Relaxed structures from a DFT study of these cases:
- a Ga dangling bond (backed by three N) with Si in place of the Ga near the interface of Si3N4 on the polar faces of GaN
- a Ga dangling bond (backed by three N) near the interface of Si3N4 on the polar faces of GaN

They can include metastable forms and reference structures, such as a clean host or a free molecule. Learned potentials proposed many of the starting structures, and made any amorphous part.

A periodic cell (Ga74H20N146Si51, charge +1, net moment 1 μB), relaxed in r2SCAN:
291
Lattice="11.4786 0 0 -0.4415 11.4701 0 -0.2932 -0.2245 23.9293" pbc="T T T"
H 7.24 10.297 0.023
N 10.159 1.233 0.443
N 0.032 6.63 0.544
N 9.183 4.406 0.687
N 1.684 0.434 0.846
N 6.992 1.968 0.799
N 3.838 2.715 0.841
N 0.761 3.568 0.837
N 6.13 4.983 0.765
N 2.166 8.857 0.829
N 10.537 9.636 0.781
N 4.302 11.092 0.782
N 3.056 5.778 0.867
N 8.302 7.356 0.927
N 5.264 8.079 0.894
N 7.416 10.404 1.011
Ga 8.738 2.501 1.246
Ga 10.133 7.84 1.343
Ga 9.23 10.973 1.311
Ga 6.529 0.274 1.443
Ga 0.4 1.681 1.354
Ga 5.691 3.174 1.405
Ga 10.949 4.877 1.417
Ga 4.752 6.263 1.412
Ga 1.782 7.03 1.362
Ga 0.839 10.182 1.379
Ga 3.372 0.902 1.452
Ga 2.581 4.087 1.461
Ga 7.844 5.561 1.458
Ga 3.916 9.338 1.488
Ga 6.997 8.614 1.558
N 0.352 1.743 3.336
N 8.794 2.506 3.27
N 10.965 4.834 3.34
N 10.103 7.846 3.31
N 9.218 10.938 3.295
N 6.533 0.197 3.4
N 3.472 0.948 3.406
N 5.653 3.262 3.369
N 2.567 4.003 3.407
N 7.872 5.55 3.381
N 4.813 6.317 3.386
N 1.69 7.089 3.352
N 3.908 9.363 3.41
N 0.812 10.121 3.358
N 7 8.613 3.465
Ga 1.676 0.449 3.972
Ga 10.087 1.237 3.983
Ga 7.011 1.997 3.951
Ga 3.899 2.737 4.017
Ga 0.8 3.511 3.99
Ga 9.208 4.268 3.978
Ga 6.1 5.031 4.017
Ga 3.022 5.807 3.977
Ga -0.055 6.603 4.012
Ga 8.349 7.335 4.013
Ga 2.12 8.861 4.014
Ga 10.527 9.646 3.967
Ga 7.455 10.427 4
Ga 4.344 11.155 4.044
Ga 5.227 8.083 4.054
N 7.004 1.988 5.932
N 9.211 4.276 5.935
N 10.523 9.646 5.933
N 1.68 0.455 5.953
N 10.088 1.222 5.954
N 3.9 2.745 5.974
N 0.806 3.512 5.953
N 6.111 5.032 5.965
N 3.019 5.804 5.95
N -0.069 6.583 5.964
N 8.339 7.343 5.96
N 5.223 8.095 5.994
N 2.129 8.873 5.969
N 7.451 10.414 5.959
N 4.343 11.156 5.994
Ga 6.559 0.209 6.586
Ga 3.443 0.963 6.581
Ga 0.373 1.733 6.604
Ga 8.761 2.494 6.578
Ga 5.671 3.244 6.582
Ga 2.573 4.023 6.589
Ga 10.976 4.79 6.584
Ga 7.88 5.553 6.561
Ga 4.781 6.3 6.596
Ga 1.709 7.083 6.588
Ga 10.099 7.877 6.596
Ga 7.001 8.624 6.572
Ga 3.892 9.369 6.603
Ga 0.803 10.145 6.602
Ga 9.212 10.91 6.603
N 3.442 0.961 8.544
N 8.758 2.497 8.537
N 5.659 3.234 8.549
N 10.99 4.789 8.542
N 7.872 5.563 8.505
N 1.718 7.085 8.536
N 6.992 8.628 8.522
N 6.543 0.197 8.562
N 0.384 1.729 8.589
N 2.577 4.011 8.564
N 4.785 6.29 8.551
N 10.105 7.904 8.552
N 3.889 9.362 8.557
N 0.812 10.142 8.585
N 9.209 10.908 8.572
Ga 9.201 4.302 9.123
Ga -0.057 6.601 9.133
Ga 8.33 7.353 9.118
Ga 5.232 8.085 9.137
Ga 4.316 11.148 9.132
Ga 1.702 0.44 9.214
Ga 10.082 1.225 9.186
Ga 6.996 1.981 9.179
Ga 3.892 2.734 9.172
Ga 0.826 3.515 9.232
Ga 6.121 5.017 9.156
Ga 3.012 5.796 9.194
Ga 2.13 8.854 9.215
Ga 7.438 10.397 9.184
Ga 10.541 9.679 9.277
N 9.193 4.342 11.049
N 8.336 7.378 11.036
N 10.083 1.239 11.132
N 6.111 4.963 11.116
N 3.006 5.767 11.144
N -0.059 6.635 11.054
N 5.23 8.07 11.079
N 4.193 11.184 11.121
N 1.827 0.45 11.235
N 6.999 1.965 11.151
N 3.865 2.596 11.193
N 0.825 3.521 11.239
N 2.145 8.826 11.177
N 7.402 10.408 11.161
N 10.566 9.76 11.321
Ga 6.467 0.185 11.727
Si 3.462 0.93 11.712
Ga 8.787 2.566 11.693
Ga 10.953 4.872 11.652
Ga 7.859 5.617 11.718
Ga 4.787 6.257 11.709
Ga 10.092 7.899 11.731
Ga 6.994 8.59 11.704
Ga 0.365 1.713 11.846
Ga 5.663 3.189 11.786
Ga 1.675 7.035 11.817
Ga 3.911 9.287 11.768
Ga 2.583 4.032 11.942
Ga 9.12 11.003 11.871
Ga 0.938 10.087 12.027
H 0.273 1.446 13.372
N 8.957 2.944 13.545
N 6.089 0.049 13.556
N 10.794 5.199 13.582
N 8.078 5.771 13.632
N 5.009 6.112 13.6
N 9.997 7.818 13.625
N 6.985 8.287 13.59
N 1.404 7.123 13.735
N 4.06 8.694 13.743
N 2.963 4.267 13.792
N 9.03 -0.015 13.924
N 5.584 3.128 13.872
H -0.015 4.533 14.002
N 1.569 9.813 13.952
H 6.561 3.393 14.063
Si 9.153 4.571 14.081
Si 8.401 7.418 14.15
H 4.255 9.624 14.145
Si 5.499 7.617 14.198
Si -0.218 6.835 14.265
Si 4.561 4.66 14.362
H 0.463 2.645 14.456
Si 2.383 8.329 14.485
H 9.326 10.952 14.477
Si 5.675 1.363 14.648
Si 6.965 11.164 14.614
Si 8.868 1.707 14.709
N 0.559 3.399 15.137
N 7.301 1.368 15.306
Si 2.181 3.903 15.267
Si 0.898 10.595 15.252
N 1.535 0.801 15.499
N 9.209 4.319 15.745
N 10.675 10.644 15.672
N 3.38 2.736 15.837
N 4.676 0.474 15.903
N 10.121 1.832 15.9
N 5.696 7.648 15.904
N 8.47 7.856 15.853
N 6.588 10.168 15.919
N -0.385 6.786 16.011
N 4.712 4.834 16.087
Si 10.625 3.458 16.171
N 2.807 8.035 16.166
Si -0.088 0.799 16.288
Si 3.029 1.177 16.279
H 9.042 5.103 16.363
N 1.956 5.255 16.386
Si 7.042 8.583 16.445
Si 9.806 7.579 16.899
Si 4.377 7.924 16.902
N 1.29 10.018 16.887
Si 5.278 10.86 16.927
Si 4.542 3.343 16.985
H 6.455 2.089 17.097
Si 3.446 5.394 17.203
Si 0.505 5.75 17.152
Si -0.363 10.189 17.296
N 4.246 9.577 17.521
N 11.084 4.205 17.61
Si 2.511 9.162 17.606
N 5.701 2.369 17.728
H 6.816 6.04 17.836
N 2.596 1.35 17.923
N 10.302 8.91 17.937
N -0.135 0.308 18.003
N 9.401 6.425 18.086
N 4.065 6.696 18.101
N 6.853 0.118 18.173
N 3.491 3.998 18.192
N 7.086 8.767 18.153
H 2.057 0.605 18.339
N 0.61 6.745 18.585
H 8.735 2.135 18.68
Si 7.93 5.983 18.796
Si 2.675 2.726 18.938
Si 7.374 10.359 18.885
N 9.653 2.2 19.111
Si 10.067 3.881 19.051
Si 5.909 1.271 19.161
N 8.36 4.418 19.336
N 2.11 8.847 19.335
Si 10.368 0.679 19.42
Si 10.571 6.506 19.372
N 8.983 10.669 19.499
Si 10.112 9.291 19.645
Si 6.506 8.12 19.722
Si 4.281 6.271 19.829
Si 1.609 7.263 19.944
N 4.979 -0.075 19.953
N 1.306 3.022 19.967
N 3.829 2.289 20.109
N 10.935 4.971 20.073
N 5.431 4.895 20.165
N 7.502 6.855 20.247
N 2.569 5.855 20.271
N 9.902 7.765 20.316
N 4.898 7.919 20.272
N 6.644 9.75 20.32
N 6.409 2.467 20.375
Si 7.121 4.032 20.44
N 2.145 0.316 20.505
Si 1.13 4.649 20.615
N -0.026 9.885 20.596
Si 1.72 10.061 20.585
Si 3.778 0.733 20.798
Si 4.901 3.362 20.759
Si 4.783 9.729 20.808
N 10.991 0.932 21.135
Si 1.132 1.593 21.057
H -0.387 10.697 21.114
Si 8.698 7.367 21.472
H 0.166 8.228 21.52
N 0.707 7.364 21.561
N 3.139 9.873 21.678
Si 7.263 10.091 21.92
N 8.365 0.282 22.145
N 7.364 4.302 22.177
N 0.777 4.827 22.323
N 8.21 8.743 22.322
N 4.516 3.634 22.414
N 9.55 6.023 22.363
N 5.531 10.142 22.408
H 7.562 0.825 22.487
N 4.079 0.937 22.474
Si 9.803 1.257 22.499
N 1.676 2.296 22.54
N 10.121 3.032 22.52
H 5.492 6.12 22.564
Si -0.16 6.235 22.649
Si 8.97 4.395 22.838
Si 5.786 4.723 22.944
Si 3.428 2.403 23.048
Si 0.381 3.35 23.043
Si 4.052 10.824 22.961
H 1.932 8.63 23.736
H 10.17 9.394 23.689
H 7.954 7.286 23.845
H 5.011 7.909 23.803

A periodic cell (Ga74H20N146Si51, charge +2), relaxed in HSE06:
291
Lattice="11.4786 0 0 -0.4415 11.4701 0 -0.2932 -0.2245 23.9293" pbc="T T T"
H 7.231 10.299 0.025
N 10.16 1.232 0.446
N 0.027 6.63 0.541
N 9.183 4.405 0.686
N 6.993 1.968 0.835
N 3.838 2.713 0.848
N 0.759 3.568 0.839
N 6.13 4.983 0.764
N 2.165 8.857 0.837
N 10.536 9.635 0.786
N 4.304 11.09 0.787
N 1.686 0.435 0.908
N 3.054 5.776 0.897
N 8.303 7.357 0.927
N 5.263 8.078 0.9
N 7.415 10.401 1.012
Ga 8.743 2.503 1.241
Ga 10.131 7.838 1.34
Ga 9.228 10.972 1.304
Ga 6.532 0.269 1.442
Ga 0.393 1.689 1.353
Ga 5.691 3.18 1.4
Ga 10.948 4.88 1.409
Ga 4.754 6.261 1.409
Ga 1.774 7.029 1.358
Ga 0.835 10.174 1.385
Ga 3.384 0.903 1.456
Ga 2.576 4.082 1.459
Ga 7.845 5.562 1.45
Ga 3.916 9.334 1.487
Ga 6.999 8.612 1.555
N 0.343 1.747 3.345
N 8.795 2.507 3.272
N 10.963 4.834 3.337
N 10.1 7.843 3.311
N 9.217 10.936 3.295
N 6.535 0.192 3.409
N 3.476 0.947 3.443
N 5.652 3.265 3.375
N 2.564 4.002 3.414
N 7.873 5.549 3.378
N 4.814 6.315 3.388
N 1.685 7.088 3.353
N 3.907 9.358 3.417
N 0.806 10.113 3.371
N 7.001 8.609 3.465
Ga 1.658 0.445 3.934
Ga 7.015 1.998 3.936
Ga 10.078 1.234 3.981
Ga 3.904 2.755 4
Ga 0.792 3.516 3.985
Ga 9.208 4.269 3.974
Ga 6.105 5.036 4.012
Ga 3.022 5.812 3.964
Ga -0.059 6.601 4.01
Ga 8.349 7.331 4.01
Ga 5.233 8.075 4.05
Ga 2.117 8.853 4.009
Ga 10.517 9.639 3.964
Ga 7.46 10.419 3.996
Ga 4.359 11.138 4.029
N 7.005 1.986 5.925
N 9.209 4.274 5.935
N 3.02 5.804 5.945
N 10.515 9.64 5.932
N 1.669 0.449 5.977
N 10.08 1.216 5.953
N 3.899 2.749 6.003
N 0.8 3.514 5.95
N 6.112 5.032 5.962
N -0.072 6.581 5.965
N 8.336 7.34 5.96
N 5.226 8.089 5.992
N 2.127 8.866 5.965
N 7.452 10.406 5.957
N 4.347 11.147 6.024
Ga 3.442 0.957 6.367
Ga 6.585 0.212 6.578
Ga 0.35 1.747 6.594
Ga 8.76 2.495 6.576
Ga 5.693 3.25 6.576
Ga 2.554 4.04 6.583
Ga 10.967 4.793 6.586
Ga 7.881 5.553 6.562
Ga 4.781 6.294 6.596
Ga 1.703 7.076 6.587
Ga 10.093 7.87 6.597
Ga 7.003 8.619 6.575
Ga 3.886 9.337 6.596
Ga 0.792 10.117 6.591
Ga 9.211 10.904 6.606
N 6.57 0.195 8.548
N 8.748 2.498 8.537
N 5.678 3.241 8.537
N 10.987 4.787 8.543
N 7.874 5.562 8.506
N 1.711 7.086 8.537
N 6.99 8.625 8.528
N 3.886 9.329 8.543
N 0.355 1.742 8.572
N 2.56 4.03 8.553
N 4.783 6.277 8.553
N 10.1 7.894 8.554
N 0.796 10.111 8.566
N 9.213 10.903 8.576
N 3.445 0.96 9.046
Ga 9.2 4.301 9.13
Ga -0.062 6.596 9.141
Ga 8.329 7.348 9.127
Ga 5.239 8.06 9.148
Ga 4.411 11.055 9.11
Ga 1.562 0.4 9.185
Ga 10.057 1.226 9.194
Ga 6.997 1.981 9.193
Ga 3.921 2.857 9.161
Ga 0.818 3.52 9.241
Ga 6.135 5.024 9.169
Ga 3.006 5.813 9.206
Ga 2.125 8.846 9.226
Ga 7.454 10.385 9.2
Ga 10.525 9.655 9.291
Si 3.45 0.921 10.921
N 8.335 7.373 11.042
N 10.084 1.236 11.135
N 9.194 4.337 11.053
N 6.112 4.95 11.124
N -0.059 6.63 11.06
N 5.229 8.06 11.086
N 4.225 11.14 11.117
N 1.803 0.428 11.215
N 6.996 1.96 11.156
N 3.876 2.611 11.201
N 0.83 3.515 11.237
N 3.005 5.761 11.152
N 2.147 8.824 11.18
N 7.4 10.407 11.174
N 10.569 9.756 11.327
Ga 8.789 2.563 11.704
Ga 10.952 4.868 11.663
Ga 7.862 5.612 11.731
Ga 4.788 6.246 11.724
Ga 10.091 7.893 11.744
Ga 6.993 8.582 11.717
Ga 6.466 0.189 11.755
Ga 0.373 1.711 11.848
Ga 5.665 3.178 11.814
Ga 1.672 7.032 11.829
Ga 3.909 9.273 11.789
Ga 9.122 11.001 11.884
Ga 2.582 4.023 11.96
Ga 0.951 10.089 12.045
H 0.298 1.429 13.375
N 6.086 0.083 13.58
N 8.959 2.941 13.551
N 10.801 5.191 13.589
N 8.084 5.763 13.638
N 5.014 6.099 13.611
N 9.994 7.807 13.632
N 6.983 8.272 13.598
N 1.398 7.131 13.741
N 2.964 4.263 13.805
N 4.061 8.684 13.751
N 9.028 -0.011 13.935
N 5.585 3.123 13.894
H -0.013 4.527 14.018
N 1.578 9.818 13.959
H 6.558 3.397 14.082
Si 9.162 4.566 14.088
Si 8.4 7.408 14.162
Si 5.5 7.605 14.209
H 4.259 9.608 14.161
Si -0.221 6.83 14.275
Si 4.557 4.654 14.382
H 0.479 2.636 14.484
Si 2.382 8.329 14.497
H 9.321 10.959 14.491
Si 6.964 11.178 14.632
Si 5.699 1.383 14.694
Si 8.882 1.712 14.724
N 0.568 3.401 15.15
N 7.32 1.373 15.334
Si 2.187 3.909 15.286
Si 0.908 10.595 15.262
N 1.549 0.801 15.51
N 9.217 4.31 15.749
N 10.686 10.65 15.675
N 3.387 2.741 15.847
N 4.685 0.489 15.92
N 10.141 1.834 15.902
N 5.696 7.647 15.912
N 8.468 7.851 15.861
N 6.586 10.17 15.925
N -0.39 6.78 16.016
N 4.704 4.836 16.102
Si 10.634 3.459 16.18
N 2.81 8.036 16.174
Si -0.072 0.799 16.297
Si 3.037 1.184 16.298
H 9.043 5.088 16.371
N 1.953 5.257 16.401
Si 7.041 8.584 16.449
Si 9.806 7.575 16.906
Si 4.38 7.927 16.911
N 1.292 10.015 16.891
Si 5.282 10.863 16.939
Si 4.539 3.347 17.003
H 6.455 2.091 17.119
Si 3.44 5.399 17.218
Si 0.496 5.75 17.162
Si -0.36 10.188 17.299
N 4.244 9.579 17.52
N 11.082 4.211 17.618
Si 2.513 9.159 17.61
N 5.694 2.368 17.74
H 6.816 6.046 17.848
N 2.591 1.36 17.933
N 10.301 8.909 17.936
N -0.129 0.306 18.006
N 9.405 6.421 18.093
N 4.063 6.701 18.11
N 6.842 0.12 18.183
N 3.493 4.004 18.209
N 7.082 8.771 18.157
H 2.049 0.617 18.346
N 0.608 6.749 18.588
H 8.729 2.145 18.729
Si 7.934 5.986 18.805
Si 7.37 10.363 18.887
Si 2.681 2.728 18.954
N 9.666 2.207 19.114
Si 10.07 3.888 19.057
Si 5.895 1.276 19.172
N 8.363 4.422 19.348
N 2.114 8.845 19.337
Si 10.373 0.681 19.422
Si 10.573 6.511 19.38
N 8.983 10.673 19.494
Si 10.11 9.295 19.639
Si 6.506 8.122 19.724
Si 4.28 6.275 19.835
Si 1.607 7.264 19.941
N 4.982 -0.079 19.964
N 1.317 3.029 19.983
N 3.842 2.278 20.113
N 10.942 4.976 20.08
N 5.43 4.898 20.186
N 2.568 5.86 20.275
N 7.501 6.856 20.252
N 9.898 7.772 20.318
N 4.899 7.923 20.276
N 6.645 9.75 20.323
N 6.41 2.474 20.381
Si 7.116 4.043 20.444
N 2.144 0.318 20.508
Si 1.136 4.658 20.619
N -0.023 9.888 20.586
Si 1.721 10.061 20.58
Si 3.777 0.722 20.808
Si 4.905 3.357 20.768
Si 4.787 9.732 20.809
N 10.996 0.932 21.141
Si 1.136 1.597 21.061
H -0.382 10.698 21.104
N 0.697 7.36 21.55
Si 8.694 7.371 21.471
H 0.15 8.219 21.498
N 3.142 9.884 21.676
Si 7.268 10.087 21.92
N 8.374 0.276 22.15
N 7.363 4.304 22.181
N 0.779 4.827 22.328
N 8.205 8.738 22.33
H 7.563 0.831 22.44
N 4.516 3.627 22.422
N 9.547 6.023 22.363
N 5.535 10.142 22.41
N 4.073 0.934 22.485
Si 9.809 1.256 22.497
N 10.122 3.03 22.527
N 1.674 2.293 22.551
H 5.483 6.119 22.569
Si -0.167 6.231 22.638
Si 8.971 4.396 22.836
Si 5.785 4.722 22.937
Si 0.378 3.35 23.042
Si 4.056 10.823 22.958
Si 3.426 2.401 23.05
H 1.929 8.634 23.746
H 10.171 9.391 23.697
H 7.959 7.293 23.847
H 5.011 7.908 23.811

A periodic cell (Ga74H20N146Si51, charge +1, net moment 1 μB), relaxed in HSE06:
291
Lattice="11.4786 0 0 -0.4415 11.4701 0 -0.2932 -0.2245 23.9293" pbc="T T T"
H 7.243 10.294 0.026
N 10.161 1.233 0.446
N 0.03 6.631 0.54
N 9.184 4.407 0.685
N 6.995 1.967 0.821
N 3.84 2.715 0.839
N 0.762 3.568 0.835
N 6.131 4.982 0.763
N 2.166 8.858 0.838
N 10.538 9.636 0.792
N 4.305 11.089 0.778
N 1.685 0.434 0.869
N 3.056 5.778 0.89
N 8.305 7.358 0.931
N 5.266 8.079 0.904
N 7.417 10.401 1.013
Ga 8.74 2.502 1.25
Ga 10.134 7.84 1.35
Ga 9.23 10.973 1.316
Ga 6.531 0.271 1.447
Ga 0.401 1.684 1.358
Ga 5.692 3.176 1.408
Ga 10.951 4.877 1.413
Ga 4.754 6.262 1.418
Ga 1.779 7.031 1.366
Ga 0.839 10.181 1.392
Ga 3.378 0.902 1.452
Ga 2.581 4.083 1.464
Ga 7.846 5.562 1.457
Ga 3.917 9.338 1.492
Ga 7 8.614 1.566
N 0.351 1.744 3.34
N 8.797 2.507 3.274
N 10.966 4.834 3.338
N 10.104 7.845 3.316
N 9.218 10.938 3.301
N 6.534 0.195 3.405
N 3.476 0.948 3.408
N 5.654 3.263 3.372
N 2.567 4.001 3.41
N 7.874 5.55 3.381
N 4.815 6.317 3.392
N 1.689 7.089 3.357
N 3.909 9.362 3.415
N 0.812 10.12 3.368
N 7.002 8.612 3.471
Ga 7.012 1.997 3.95
Ga 1.678 0.451 3.971
Ga 10.088 1.237 3.987
Ga 3.901 2.736 4.02
Ga 0.8 3.512 3.992
Ga 9.21 4.269 3.979
Ga 6.102 5.03 4.02
Ga 3.023 5.806 3.976
Ga -0.054 6.601 4.015
Ga 8.35 7.333 4.017
Ga 2.121 8.86 4.019
Ga 10.527 9.645 3.973
Ga 7.456 10.427 4.006
Ga 4.346 11.154 4.048
Ga 5.228 8.083 4.058
N 7.005 1.987 5.933
N 9.212 4.275 5.937
N 10.523 9.645 5.939
N 1.682 0.454 5.955
N 10.088 1.221 5.958
N 3.901 2.744 5.977
N 0.806 3.512 5.955
N 6.113 5.032 5.968
N 3.02 5.803 5.951
N -0.069 6.582 5.967
N 8.34 7.342 5.964
N 5.225 8.094 5.998
N 2.13 8.871 5.974
N 7.452 10.412 5.964
N 4.345 11.154 5.998
Ga 6.561 0.208 6.588
Ga 3.445 0.962 6.582
Ga 0.374 1.732 6.605
Ga 8.761 2.493 6.579
Ga 5.673 3.243 6.583
Ga 2.574 4.023 6.589
Ga 10.976 4.789 6.586
Ga 7.881 5.552 6.564
Ga 4.782 6.298 6.598
Ga 1.71 7.081 6.59
Ga 10.099 7.875 6.6
Ga 7.002 8.623 6.576
Ga 3.893 9.367 6.606
Ga 0.804 10.145 6.603
Ga 9.213 10.909 6.607
N 3.445 0.959 8.545
N 8.758 2.496 8.539
N 10.99 4.789 8.545
N 7.872 5.562 8.508
N 1.718 7.083 8.539
N 6.993 8.627 8.527
N 6.544 0.195 8.565
N 0.386 1.728 8.59
N 5.66 3.232 8.55
N 2.579 4.01 8.564
N 4.785 6.289 8.554
N 10.105 7.903 8.556
N 3.89 9.36 8.56
N 0.813 10.141 8.586
N 9.209 10.906 8.577
Ga 9.202 4.301 9.124
Ga -0.057 6.599 9.136
Ga 8.33 7.352 9.121
Ga 5.232 8.082 9.14
Ga 4.318 11.146 9.133
Ga 1.704 0.439 9.211
Ga 10.083 1.225 9.186
Ga 6.996 1.98 9.181
Ga 3.893 2.733 9.17
Ga 0.828 3.514 9.23
Ga 6.121 5.015 9.158
Ga 3.013 5.795 9.196
Ga 2.13 8.853 9.215
Ga 7.438 10.395 9.188
Ga 10.542 9.677 9.279
N 8.336 7.375 11.039
N 10.084 1.238 11.133
N 9.194 4.34 11.051
N 6.112 4.959 11.118
N 3.007 5.767 11.148
N -0.06 6.633 11.058
N 5.23 8.067 11.084
N 4.196 11.18 11.122
N 1.83 0.447 11.23
N 6.999 1.964 11.153
N 3.866 2.593 11.19
N 0.827 3.522 11.236
N 2.145 8.825 11.178
N 7.402 10.406 11.167
N 10.566 9.758 11.324
Ga 6.468 0.186 11.731
Si 3.465 0.927 11.703
Ga 8.788 2.564 11.695
Ga 10.953 4.87 11.653
Ga 7.861 5.614 11.72
Ga 4.789 6.253 11.713
Ga 10.09 7.896 11.734
Ga 6.993 8.586 11.709
Ga 0.369 1.714 11.838
Ga 5.663 3.186 11.788
Ga 1.673 7.035 11.819
Ga 3.91 9.282 11.768
Ga 2.584 4.031 11.941
Ga 9.121 11.003 11.869
Ga 0.94 10.087 12.027
H 0.287 1.447 13.371
N 8.958 2.943 13.545
N 6.093 0.062 13.562
N 10.798 5.195 13.584
N 8.082 5.765 13.632
N 5.011 6.101 13.605
N 9.992 7.809 13.627
N 6.982 8.275 13.594
N 1.397 7.129 13.737
N 4.056 8.685 13.744
N 2.959 4.266 13.795
N 9.028 -0.008 13.932
N 5.579 3.123 13.879
H -0.016 4.53 14.008
N 1.567 9.814 13.955
H 6.553 3.391 14.07
Si 9.159 4.568 14.079
H 4.255 9.611 14.148
Si 8.398 7.409 14.153
Si 5.496 7.607 14.199
Si -0.223 6.831 14.266
Si 4.554 4.652 14.368
H 0.471 2.641 14.471
Si 2.379 8.331 14.487
H 9.323 10.963 14.485
Si 6.964 11.177 14.621
Si 5.677 1.37 14.655
Si 8.871 1.712 14.714
N 0.564 3.399 15.145
N 7.303 1.373 15.313
Si 2.183 3.909 15.274
Si 0.902 10.596 15.256
N 1.54 0.801 15.506
N 9.214 4.314 15.742
N 10.681 10.65 15.674
N 3.38 2.741 15.839
N 4.678 0.484 15.904
N 10.13 1.835 15.9
N 5.693 7.648 15.905
N 8.466 7.851 15.856
N 6.586 10.172 15.919
N -0.392 6.782 16.011
N 4.701 4.835 16.092
Si 10.629 3.46 16.172
N 2.806 8.037 16.168
Si -0.08 0.801 16.29
Si 3.033 1.183 16.284
H 9.044 5.095 16.361
N 1.95 5.256 16.395
Si 7.038 8.586 16.441
Si 9.804 7.577 16.899
Si 4.378 7.928 16.902
N 1.289 10.018 16.888
Si 5.278 10.865 16.927
Si 4.535 3.345 16.991
H 6.441 2.078 17.098
Si 3.44 5.397 17.208
Si 0.494 5.75 17.155
Si -0.362 10.192 17.296
N 4.242 9.58 17.513
N 11.078 4.212 17.61
Si 2.511 9.16 17.602
N 5.689 2.363 17.727
H 6.816 6.048 17.842
N 2.594 1.359 17.923
N 10.3 8.911 17.932
N -0.134 0.309 18.003
N 9.404 6.424 18.089
N 4.062 6.701 18.102
N 6.84 0.121 18.175
N 3.493 4.004 18.2
N 7.082 8.772 18.15
H 2.059 0.612 18.339
N 0.607 6.749 18.582
H 8.729 2.146 18.722
Si 7.933 5.988 18.8
Si 2.681 2.727 18.945
Si 7.368 10.364 18.88
N 9.663 2.208 19.111
Si 10.068 3.89 19.051
Si 5.893 1.278 19.162
N 8.362 4.424 19.343
N 2.112 8.846 19.331
Si 10.372 0.683 19.421
Si 10.573 6.512 19.376
N 8.981 10.674 19.491
Si 10.109 9.296 19.636
Si 6.506 8.124 19.719
Si 4.28 6.276 19.826
Si 1.606 7.264 19.936
N 4.981 -0.076 19.954
N 1.315 3.029 19.974
N 3.841 2.279 20.104
N 10.941 4.977 20.073
N 5.429 4.9 20.175
N 7.501 6.858 20.246
N 2.568 5.86 20.268
N 9.897 7.773 20.314
N 4.899 7.924 20.267
N 6.644 9.752 20.317
N 6.409 2.477 20.369
Si 7.116 4.045 20.441
N 2.143 0.32 20.501
Si 1.134 4.657 20.615
N -0.023 9.889 20.58
Si 1.721 10.063 20.574
Si 3.777 0.723 20.802
Si 4.904 3.36 20.76
Si 4.786 9.736 20.803
N 10.995 0.933 21.138
Si 1.135 1.598 21.056
H -0.382 10.699 21.099
N 0.696 7.36 21.544
Si 8.695 7.371 21.469
H 0.15 8.219 21.494
N 3.143 9.887 21.666
Si 7.266 10.09 21.916
N 8.374 0.276 22.15
N 7.364 4.304 22.177
N 0.777 4.828 22.322
N 8.203 8.739 22.322
N 4.518 3.628 22.414
N 9.547 6.024 22.359
N 5.533 10.144 22.4
H 7.569 0.823 22.471
N 4.075 0.935 22.476
Si 9.809 1.255 22.505
N 1.677 2.299 22.541
N 10.123 3.03 22.525
H 5.481 6.114 22.564
Si -0.166 6.232 22.641
Si 8.971 4.395 22.838
Si 5.785 4.719 22.941
Si 3.428 2.402 23.047
Si 0.38 3.35 23.042
Si 4.056 10.825 22.956
H 1.928 8.634 23.748
H 10.174 9.395 23.702
H 5.016 7.907 23.815
H 7.96 7.293 23.852
